Relaxed structures from a DFT study of gaseous ZrCl3(OAc); name: (acetato)trichlorozirconium

They can include metastable forms and fragments. An ion may have rearranged or come apart. Learned potentials proposed many of the starting structures.

The neutral form of ZrCl3(OAc) (2 C, 3 Cl, 3 H, 2 O and 1 Zr atoms, singlet), relaxed in ωB97X-D3(BJ):
11
pbc="F F F"
Zr 0.962 -0.994 1.312
Cl 2.193 -2.627 0.214
Cl 2.256 0.403 2.645
Cl -0.271 -2.2 2.887
O 0.961 0.418 -0.388
C -0.303 0.381 -0.439
C -1.08 1.124 -1.47
O -0.894 -0.352 0.43
H -2.01 1.494 -1.038
H -0.482 1.933 -1.885
H -1.333 0.42 -2.268

The cation of ZrCl3(OAc) (2 C, 3 Cl, 3 H, 2 O and 1 Zr atoms, charge +1, doublet), relaxed in ωB97X-D3(BJ):
11
pbc="F F F"
Zr 0.785 -1.426 0.728
Cl 1.25 -3.222 -0.576
Cl 2.462 -0.948 2.428
Cl 0.13 -2.002 3.001
O 0.971 0.382 -0.303
C -0.309 0.493 -0.395
C -0.962 1.605 -1.111
O -0.975 -0.459 0.166
H -1.959 1.778 -0.71
H -0.337 2.496 -1.067
H -1.055 1.303 -2.161

The anion of ZrCl3(OAc) (2 C, 3 Cl, 3 H, 2 O and 1 Zr atoms, charge -1, doublet), relaxed in ωB97X-D3(BJ):
11
pbc="F F F"
Zr -1.085 1.125 1.261
Cl -2.885 0.13 2.545
Cl -1.937 3.266 0.505
Cl 1.051 1.239 2.48
O -0.371 -0.905 0.528
C 0.223 -0.371 -0.45
C 1.059 -1.199 -1.389
O 0.117 0.878 -0.633
H 2.113 -0.985 -1.194
H 0.871 -2.261 -1.232
H 0.844 -0.918 -2.422

The neutral form of ZrCl2(OAc) (2 C, 2 Cl, 3 H, 2 O and 1 Zr atoms, doublet), relaxed in ωB97X-D3(BJ):
10
pbc="F F F"
Zr 0.302 1.921 -0.874
Cl 1.58 2.077 -2.838
Cl -0.651 3.835 0.095
O -0.871 0.092 -0.669
C -0.064 -0.373 0.202
C -0.267 -1.725 0.799
O 0.928 0.358 0.521
H 0.014 -2.47 0.05
H -1.323 -1.867 1.03
H 0.352 -1.849 1.684

The cation of ZrCl2(OAc) (2 C, 2 Cl, 3 H, 2 O and 1 Zr atoms, charge +1, singlet), relaxed in ωB97X-D3(BJ):
10
pbc="F F F"
Zr 0.294 1.835 -0.837
Cl 1.525 2.067 -2.733
Cl -0.595 3.722 0.065
O -0.86 0.127 -0.698
C -0.06 -0.364 0.192
C -0.27 -1.694 0.79
O 0.941 0.393 0.5
H -0.009 -2.44 0.031
H -1.328 -1.822 1.024
H 0.362 -1.824 1.666

The anion of ZrCl2(OAc) (2 C, 2 Cl, 3 H, 2 O and 1 Zr atoms, charge -1, singlet), relaxed in ωB97X-D3(BJ):
10
pbc="F F F"
Zr 0.858 1.957 -0.112
Cl 2.93 2.455 -1.262
Cl -0.131 3.914 0.913
O 0.905 -0.245 -0.617
C -0.179 -0.429 0.008
C -0.789 -1.804 0.096
O -0.756 0.545 0.575
H -1.833 -1.754 -0.217
H -0.769 -2.129 1.139
H -0.237 -2.51 -0.523
